Relaxed structures from a DFT study of atomic H adsorbed on Ni/Si-terminated NiSi(111) precovered with 3.5 Cl per nm²

They can include metastable forms and reference structures, such as a clean host or a free molecule. Learned potentials proposed many of the starting structures, and made any amorphous part.

A slab (Cl4HNi42Si48), relaxed in rev-vdW-DF2 with the first 51 atoms held:
95
Lattice="12.2077 0 0 -3.6401 9.4845 0 0 0 22.5" pbc="T T F"
Si 10.925 0.632 6
Si 5.643 3.794 6
Si 0.36 6.955 6
Ni 10.224 2.833 6.214
Ni 4.942 5.995 6.214
Ni -0.341 9.156 6.214
Si 5.426 0.475 6.349
Si 0.144 3.637 6.349
Si 7.069 6.798 6.349
Si 1.746 1.488 6.425
Si 8.671 4.65 6.425
Si 3.389 7.811 6.425
Ni 3.874 2.291 6.56
Ni -1.409 5.453 6.56
Ni 5.516 8.614 6.56
Si 8.455 1.331 6.774
Si 3.172 4.492 6.774
Si -2.11 7.654 6.774
Ni 6.365 2.25 7.511
Ni 1.083 5.412 7.511
Ni 8.008 8.573 7.511
Ni -0.119 1.743 7.78
Ni 6.806 4.905 7.78
Ni 1.523 8.066 7.78
Si 9.998 2.662 8.517
Si 4.716 5.824 8.517
Si -0.567 8.985 8.517
Ni 2.372 1.702 8.731
Ni 9.297 4.863 8.731
Ni 4.015 8.025 8.731
Si 6.102 0.357 8.942
Si 4.499 2.505 8.866
Si 0.82 3.518 8.942
Si -0.783 5.667 8.866
Si 7.745 6.68 8.942
Si 6.142 8.828 8.866
Ni 8.229 1.16 9.077
Ni 2.947 4.321 9.077
Ni -2.336 7.483 9.077
Si 0.603 0.2 9.291
Si 7.528 3.361 9.291
Si 2.246 6.522 9.291
Ni 10.721 1.119 10.028
Ni 5.438 4.28 10.028
Ni 0.156 7.441 10.028
Ni 4.236 0.612 10.297
Ni -1.046 3.773 10.297
Ni 5.879 6.934 10.297
Si 2.147 1.531 11.033
Si 9.072 4.692 11.033
Si 3.789 7.854 11.033
Ni 1.427 3.73 11.243
Ni 8.371 6.902 11.204
Ni 6.703 0.588 11.314
Si 8.865 1.362 11.439
Si 5.173 2.399 11.369
Si 3.569 4.524 11.428
Si -1.695 7.674 11.425
Si -0.11 5.544 11.469
Ni 2.031 6.322 11.54
Si 6.816 8.711 11.458
Ni 0.389 0.005 11.576
Ni 7.334 3.205 11.627
Si 6.633 5.4 11.747
Si -0.321 2.219 11.769
Si 1.317 8.53 11.773
Ni -0.81 9.464 12.602
Ni 9.765 3.144 12.653
Ni 4.469 6.249 12.695
Ni 3.312 2.614 12.791
Ni -1.995 5.762 12.845
Ni 4.933 8.901 12.825
Ni 5.764 2.394 13.536
Si 1.302 3.406 13.64
Si 8.243 6.707 13.583
Si 6.527 0.168 13.68
Ni 0.507 5.679 13.665
Ni 7.375 8.851 13.693
Ni -0.482 1.855 13.935
Ni 6.556 4.969 13.892
Si 2.565 6.582 13.855
Si 0.934 0.064 13.955
Si 9.537 1.163 14.018
Si 4.349 4.249 14.043
Si -1.102 7.52 14.016
Ni 1.053 8.226 13.957
Si 7.856 2.89 14.085
Si 4.133 1.002 14.256
Si -1.051 4.123 14.251
Si 5.841 7.239 14.259
H 3.885 4.397 15.466
Cl 7.562 4.125 15.896
Cl 3.625 1.104 16.281
Cl -1.287 4.131 16.327
Cl 5.39 7.305 16.298

A slab (Cl4HNi42Si48), relaxed in rev-vdW-DF2 with the first 51 atoms held:
95
Lattice="12.2077 0 0 -3.6401 9.4845 0 0 0 22.5" pbc="T T F"
Si 10.925 0.632 6
Si 5.643 3.794 6
Si 0.36 6.955 6
Ni 10.224 2.833 6.214
Ni 4.942 5.995 6.214
Ni -0.341 9.156 6.214
Si 5.426 0.475 6.349
Si 0.144 3.637 6.349
Si 7.069 6.798 6.349
Si 1.746 1.488 6.425
Si 8.671 4.65 6.425
Si 3.389 7.811 6.425
Ni 3.874 2.291 6.56
Ni -1.409 5.453 6.56
Ni 5.516 8.614 6.56
Si 8.455 1.331 6.774
Si 3.172 4.492 6.774
Si -2.11 7.654 6.774
Ni 6.365 2.25 7.511
Ni 1.083 5.412 7.511
Ni 8.008 8.573 7.511
Ni -0.119 1.743 7.78
Ni 6.806 4.905 7.78
Ni 1.523 8.066 7.78
Si 9.998 2.662 8.517
Si 4.716 5.824 8.517
Si -0.567 8.985 8.517
Ni 2.372 1.702 8.731
Ni 9.297 4.863 8.731
Ni 4.015 8.025 8.731
Si 6.102 0.357 8.942
Si 4.499 2.505 8.866
Si 0.82 3.518 8.942
Si -0.783 5.667 8.866
Si 7.745 6.68 8.942
Si 6.142 8.828 8.866
Ni 8.229 1.16 9.077
Ni 2.947 4.321 9.077
Ni -2.336 7.483 9.077
Si 0.603 0.2 9.291
Si 7.528 3.361 9.291
Si 2.246 6.522 9.291
Ni 10.721 1.119 10.028
Ni 5.438 4.28 10.028
Ni 0.156 7.441 10.028
Ni 4.236 0.612 10.297
Ni -1.046 3.773 10.297
Ni 5.879 6.934 10.297
Si 2.147 1.531 11.033
Si 9.072 4.692 11.033
Si 3.789 7.854 11.033
Ni 6.715 0.577 11.216
Ni 1.416 3.736 11.29
Ni 8.356 6.893 11.256
Si 8.862 1.355 11.411
Si 3.574 4.515 11.426
Si -0.126 5.556 11.411
Si -1.706 7.692 11.429
Si 5.164 2.392 11.461
Si 6.813 8.71 11.467
Ni -3.246 9.476 11.545
Ni 7.309 3.17 11.576
Ni 2.034 6.361 11.623
Si -0.329 2.203 11.771
Si 6.613 5.383 11.769
Si 1.339 8.558 11.752
Ni 9.749 3.144 12.594
Ni 4.49 6.301 12.598
Ni 3.275 2.603 12.833
Ni -1.989 5.806 12.835
Ni 4.915 8.938 12.823
Ni -0.812 9.401 12.758
Si 6.573 0.373 13.594
Ni 0.459 5.59 13.6
Ni 5.733 2.545 13.678
Si 1.227 3.349 13.667
Si 8.187 6.584 13.658
Ni 7.396 8.845 13.677
Si 0.889 0.265 13.859
Ni -0.607 1.907 13.95
Si 7.857 3.258 13.947
Ni 6.421 5.034 13.937
Ni 1.261 8.129 13.924
Si 9.442 1.206 14.004
Si 4.236 4.359 14.021
Si 2.569 6.161 13.994
Si -0.943 7.407 14.113
Si 5.81 7.297 14.245
Si 4.2 0.966 14.283
Si -1.168 4.155 14.252
H 2.468 7.53 14.92
Cl -1.511 7.562 16.136
Cl 3.839 1.125 16.327
Cl 10.556 4.057 16.281
Cl 5.308 7.341 16.276

A slab (Cl4HNi42Si48), relaxed in rev-vdW-DF2 with the first 51 atoms held:
95
Lattice="12.2077 0 0 -3.6401 9.4845 0 0 0 22.5" pbc="T T F"
Si 10.925 0.632 6
Si 5.643 3.794 6
Si 0.36 6.955 6
Ni 10.224 2.833 6.214
Ni 4.942 5.995 6.214
Ni -0.341 9.156 6.214
Si 5.426 0.475 6.349
Si 0.144 3.637 6.349
Si 7.069 6.798 6.349
Si 1.746 1.488 6.425
Si 8.671 4.65 6.425
Si 3.389 7.811 6.425
Ni 3.874 2.291 6.56
Ni -1.409 5.453 6.56
Ni 5.516 8.614 6.56
Si 8.455 1.331 6.774
Si 3.172 4.492 6.774
Si -2.11 7.654 6.774
Ni 6.365 2.25 7.511
Ni 1.083 5.412 7.511
Ni 8.008 8.573 7.511
Ni -0.119 1.743 7.78
Ni 6.806 4.905 7.78
Ni 1.523 8.066 7.78
Si 9.998 2.662 8.517
Si 4.716 5.824 8.517
Si -0.567 8.985 8.517
Ni 2.372 1.702 8.731
Ni 9.297 4.863 8.731
Ni 4.015 8.025 8.731
Si 6.102 0.357 8.942
Si 4.499 2.505 8.866
Si 0.82 3.518 8.942
Si -0.783 5.667 8.866
Si 7.745 6.68 8.942
Si 6.142 8.828 8.866
Ni 8.229 1.16 9.077
Ni 2.947 4.321 9.077
Ni -2.336 7.483 9.077
Si 0.603 0.2 9.291
Si 7.528 3.361 9.291
Si 2.246 6.522 9.291
Ni 10.721 1.119 10.028
Ni 5.438 4.28 10.028
Ni 0.156 7.441 10.028
Ni 4.236 0.612 10.297
Ni -1.046 3.773 10.297
Ni 5.879 6.934 10.297
Si 2.147 1.531 11.033
Si 9.072 4.692 11.033
Si 3.789 7.854 11.033
Ni 1.437 3.74 11.195
Ni 6.701 0.569 11.27
Ni 8.366 6.915 11.269
Si 8.854 1.357 11.412
Si 5.158 2.389 11.434
Si 3.573 4.509 11.436
Si -1.69 7.703 11.434
Si 6.822 8.72 11.411
Si -0.111 5.548 11.463
Ni 2.026 6.314 11.547
Ni 0.397 0.051 11.637
Ni 7.321 3.171 11.565
Si 6.634 5.384 11.745
Si -0.299 2.244 11.773
Si 1.303 8.531 11.778
Ni 9.785 3.136 12.604
Ni 2.813 0.002 12.662
Ni 4.46 6.249 12.674
Ni 3.273 2.63 12.839
Ni -1.984 5.768 12.823
Ni 4.934 8.906 12.811
Si 6.543 0.233 13.643
Ni 5.796 2.482 13.607
Si 1.298 3.558 13.559
Ni 7.353 8.754 13.613
Ni 0.484 5.729 13.696
Si 8.183 6.526 13.651
Si 2.566 6.629 13.847
Ni -0.494 1.857 13.938
Si 7.893 3.195 13.947
Ni 6.465 4.969 13.897
Si 9.516 1.165 13.957
Si -1.062 7.5 14.043
Ni 1.074 8.27 13.964
Si 4.294 4.27 14.103
Si -2.738 9.245 14.061
Si 4.181 1.042 14.268
Si -1.099 4.14 14.252
Si 5.806 7.226 14.26
H 3.71 4.498 15.471
Cl 0.694 1.088 15.826
Cl 3.989 1.078 16.35
Cl -1.586 4.191 16.288
Cl 5.33 7.315 16.293

A slab (Cl4HNi42Si48), relaxed in rev-vdW-DF2 with the first 51 atoms held:
95
Lattice="12.2077 0 0 -3.6401 9.4845 0 0 0 22.5" pbc="T T F"
Si 10.925 0.632 6
Si 5.643 3.794 6
Si 0.36 6.955 6
Ni 10.224 2.833 6.214
Ni 4.942 5.995 6.214
Ni -0.341 9.156 6.214
Si 5.426 0.475 6.349
Si 0.144 3.637 6.349
Si 7.069 6.798 6.349
Si 1.746 1.488 6.425
Si 8.671 4.65 6.425
Si 3.389 7.811 6.425
Ni 3.874 2.291 6.56
Ni -1.409 5.453 6.56
Ni 5.516 8.614 6.56
Si 8.455 1.331 6.774
Si 3.172 4.492 6.774
Si -2.11 7.654 6.774
Ni 6.365 2.25 7.511
Ni 1.083 5.412 7.511
Ni 8.008 8.573 7.511
Ni -0.119 1.743 7.78
Ni 6.806 4.905 7.78
Ni 1.523 8.066 7.78
Si 9.998 2.662 8.517
Si 4.716 5.824 8.517
Si -0.567 8.985 8.517
Ni 2.372 1.702 8.731
Ni 9.297 4.863 8.731
Ni 4.015 8.025 8.731
Si 6.102 0.357 8.942
Si 4.499 2.505 8.866
Si 0.82 3.518 8.942
Si -0.783 5.667 8.866
Si 7.745 6.68 8.942
Si 6.142 8.828 8.866
Ni 8.229 1.16 9.077
Ni 2.947 4.321 9.077
Ni -2.336 7.483 9.077
Si 0.603 0.2 9.291
Si 7.528 3.361 9.291
Si 2.246 6.522 9.291
Ni 10.721 1.119 10.028
Ni 5.438 4.28 10.028
Ni 0.156 7.441 10.028
Ni 4.236 0.612 10.297
Ni -1.046 3.773 10.297
Ni 5.879 6.934 10.297
Si 2.147 1.531 11.033
Si 9.072 4.692 11.033
Si 3.789 7.854 11.033
Ni 8.357 6.899 11.218
Ni 6.712 0.577 11.256
Ni 1.416 3.733 11.28
Si 8.863 1.361 11.419
Si 5.166 2.392 11.436
Si 3.574 4.523 11.424
Si -0.131 5.553 11.442
Si -1.706 7.682 11.422
Si 6.81 8.712 11.469
Ni -3.249 9.471 11.549
Ni 7.311 3.2 11.611
Ni 2.03 6.331 11.575
Si -0.332 2.206 11.778
Si 6.624 5.396 11.76
Si 1.334 8.544 11.758
Ni 9.748 3.151 12.601
Ni 4.516 6.304 12.601
Ni -0.838 9.405 12.731
Ni 3.276 2.606 12.823
Ni -2.01 5.814 12.841
Ni 4.926 8.942 12.836
Si 6.523 0.232 13.647
Ni 5.703 2.481 13.64
Ni 0.489 5.63 13.636
Si 8.205 6.708 13.589
Si 1.237 3.393 13.663
Ni 7.394 8.894 13.697
Si 0.897 0.343 13.848
Ni 6.462 4.998 13.944
Ni 1.174 8.14 13.917
Si 9.47 1.206 14.031
Ni -0.602 1.955 13.964
Si 7.824 3.046 13.964
Si 4.234 4.357 13.995
Si 2.598 6.341 13.95
Si -0.979 7.407 14.131
Si 4.167 0.945 14.275
Si -1.166 4.194 14.254
Si 5.824 7.301 14.256
H 7.762 4.488 14.823
Cl -1.671 7.622 16.115
Cl 3.766 1.13 16.31
Cl 10.557 4.109 16.285
Cl 5.351 7.314 16.292

A slab (Cl4HNi42Si48), relaxed in rev-vdW-DF2 with the first 51 atoms held:
95
Lattice="12.2077 0 0 -3.6401 9.4845 0 0 0 22.5" pbc="T T F"
Si 10.925 0.632 6
Si 5.643 3.794 6
Si 0.36 6.955 6
Ni 10.224 2.833 6.214
Ni 4.942 5.995 6.214
Ni -0.341 9.156 6.214
Si 5.426 0.475 6.349
Si 0.144 3.637 6.349
Si 7.069 6.798 6.349
Si 1.746 1.488 6.425
Si 8.671 4.65 6.425
Si 3.389 7.811 6.425
Ni 3.874 2.291 6.56
Ni -1.409 5.453 6.56
Ni 5.516 8.614 6.56
Si 8.455 1.331 6.774
Si 3.172 4.492 6.774
Si -2.11 7.654 6.774
Ni 6.365 2.25 7.511
Ni 1.083 5.412 7.511
Ni 8.008 8.573 7.511
Ni -0.119 1.743 7.78
Ni 6.806 4.905 7.78
Ni 1.523 8.066 7.78
Si 9.998 2.662 8.517
Si 4.716 5.824 8.517
Si -0.567 8.985 8.517
Ni 2.372 1.702 8.731
Ni 9.297 4.863 8.731
Ni 4.015 8.025 8.731
Si 6.102 0.357 8.942
Si 4.499 2.505 8.866
Si 0.82 3.518 8.942
Si -0.783 5.667 8.866
Si 7.745 6.68 8.942
Si 6.142 8.828 8.866
Ni 8.229 1.16 9.077
Ni 2.947 4.321 9.077
Ni -2.336 7.483 9.077
Si 0.603 0.2 9.291
Si 7.528 3.361 9.291
Si 2.246 6.522 9.291
Ni 10.721 1.119 10.028
Ni 5.438 4.28 10.028
Ni 0.156 7.441 10.028
Ni 4.236 0.612 10.297
Ni -1.046 3.773 10.297
Ni 5.879 6.934 10.297
Si 2.147 1.531 11.033
Si 9.072 4.692 11.033
Si 3.789 7.854 11.033
Ni 1.43 3.729 11.245
Ni 8.367 6.901 11.202
Ni 6.702 0.586 11.315
Si 8.864 1.365 11.441
Si 5.165 2.399 11.384
Si 3.569 4.526 11.416
Si -1.7 7.673 11.419
Si -0.114 5.545 11.471
Ni 2.034 6.318 11.538
Si 6.812 8.712 11.459
Ni 0.385 0.006 11.575
Ni 7.328 3.208 11.631
Si 6.626 5.402 11.747
Si -0.32 2.22 11.769
Si 1.312 8.528 11.773
Ni -0.815 9.464 12.594
Ni 9.763 3.147 12.652
Ni 4.464 6.245 12.71
Ni 3.309 2.632 12.823
Ni -2.008 5.767 12.847
Ni 4.926 8.905 12.825
Ni 5.761 2.393 13.557
Si 1.285 3.414 13.64
Si 8.218 6.716 13.577
Si 6.519 0.165 13.677
Ni 0.5 5.689 13.663
Ni 7.373 8.863 13.685
Si 2.554 6.612 13.844
Si 0.93 0.072 13.95
Ni -0.487 1.862 13.936
Ni 6.562 4.955 13.888
Si 9.536 1.163 14.021
Si -1.121 7.523 14.013
Ni 1.034 8.229 13.954
Si 7.861 2.893 14.087
Si 4.37 4.247 14.054
Si 4.122 0.991 14.253
Si -1.054 4.131 14.254
Si 5.834 7.256 14.28
H 5.524 7.249 15.749
Cl 7.601 4.153 15.888
Cl 3.856 4.471 16.092
Cl 3.63 0.951 16.282
Cl -1.273 4.132 16.333

A slab (Cl4Ni42Si48), relaxed in rev-vdW-DF2 with the first 51 atoms held:
94
Lattice="12.2077 0 0 -3.6401 9.4845 0 0 0 22.5" pbc="T T F"
Si 10.925 0.632 6
Si 5.643 3.794 6
Si 0.36 6.955 6
Ni 10.224 2.833 6.214
Ni 4.942 5.995 6.214
Ni -0.341 9.156 6.214
Si 5.426 0.475 6.349
Si 0.144 3.637 6.349
Si 7.069 6.798 6.349
Si 1.746 1.488 6.425
Si 8.671 4.65 6.425
Si 3.389 7.811 6.425
Ni 3.874 2.291 6.56
Ni -1.409 5.453 6.56
Ni 5.516 8.614 6.56
Si 8.455 1.331 6.774
Si 3.172 4.492 6.774
Si -2.11 7.654 6.774
Ni 6.365 2.25 7.511
Ni 1.083 5.412 7.511
Ni 8.008 8.573 7.511
Ni -0.119 1.743 7.78
Ni 6.806 4.905 7.78
Ni 1.523 8.066 7.78
Si 9.998 2.662 8.517
Si 4.716 5.824 8.517
Si -0.567 8.985 8.517
Ni 2.372 1.702 8.731
Ni 9.297 4.863 8.731
Ni 4.015 8.025 8.731
Si 6.102 0.357 8.942
Si 4.499 2.505 8.866
Si 0.82 3.518 8.942
Si -0.783 5.667 8.866
Si 7.745 6.68 8.942
Si 6.142 8.828 8.866
Ni 8.229 1.16 9.077
Ni 2.947 4.321 9.077
Ni -2.336 7.483 9.077
Si 0.603 0.2 9.291
Si 7.528 3.361 9.291
Si 2.246 6.522 9.291
Ni 10.721 1.119 10.028
Ni 5.438 4.28 10.028
Ni 0.156 7.441 10.028
Ni 4.236 0.612 10.297
Ni -1.046 3.773 10.297
Ni 5.879 6.934 10.297
Si 2.147 1.531 11.033
Si 9.072 4.692 11.033
Si 3.789 7.854 11.033
Ni 8.36 6.897 11.215
Ni 6.714 0.582 11.29
Ni 1.426 3.729 11.253
Si 8.868 1.371 11.435
Si 5.18 2.394 11.406
Si 3.573 4.525 11.41
Si -1.704 7.668 11.428
Si -0.12 5.546 11.468
Si 6.809 8.71 11.456
Ni 0.383 0.003 11.579
Ni 7.324 3.207 11.638
Ni 2.029 6.33 11.567
Si -0.325 2.217 11.767
Si 6.615 5.399 11.774
Si 1.329 8.538 11.764
Ni 4.481 6.299 12.615
Ni -0.792 9.456 12.578
Ni 9.756 3.147 12.65
Ni 3.297 2.598 12.802
Ni 4.929 8.928 12.82
Ni -2.016 5.77 12.853
Ni 5.723 2.43 13.602
Si 1.278 3.415 13.64
Si 8.208 6.696 13.586
Si 6.526 0.189 13.672
Ni 0.474 5.667 13.664
Ni 7.376 8.856 13.686
Si 0.949 0.035 13.946
Ni -0.475 1.847 13.935
Ni 6.427 5.007 13.94
Si 2.582 6.399 13.933
Ni 1.116 8.159 13.934
Si 9.539 1.168 14.036
Si 4.227 4.327 13.966
Si -1.079 7.528 14.022
Si 7.848 2.904 14.058
Si 4.146 0.935 14.245
Si -1.077 4.12 14.255
Si 5.808 7.287 14.257
Cl 7.608 4.198 15.84
Cl 3.629 1.031 16.269
Cl -1.292 4.113 16.334
Cl 5.319 7.337 16.291
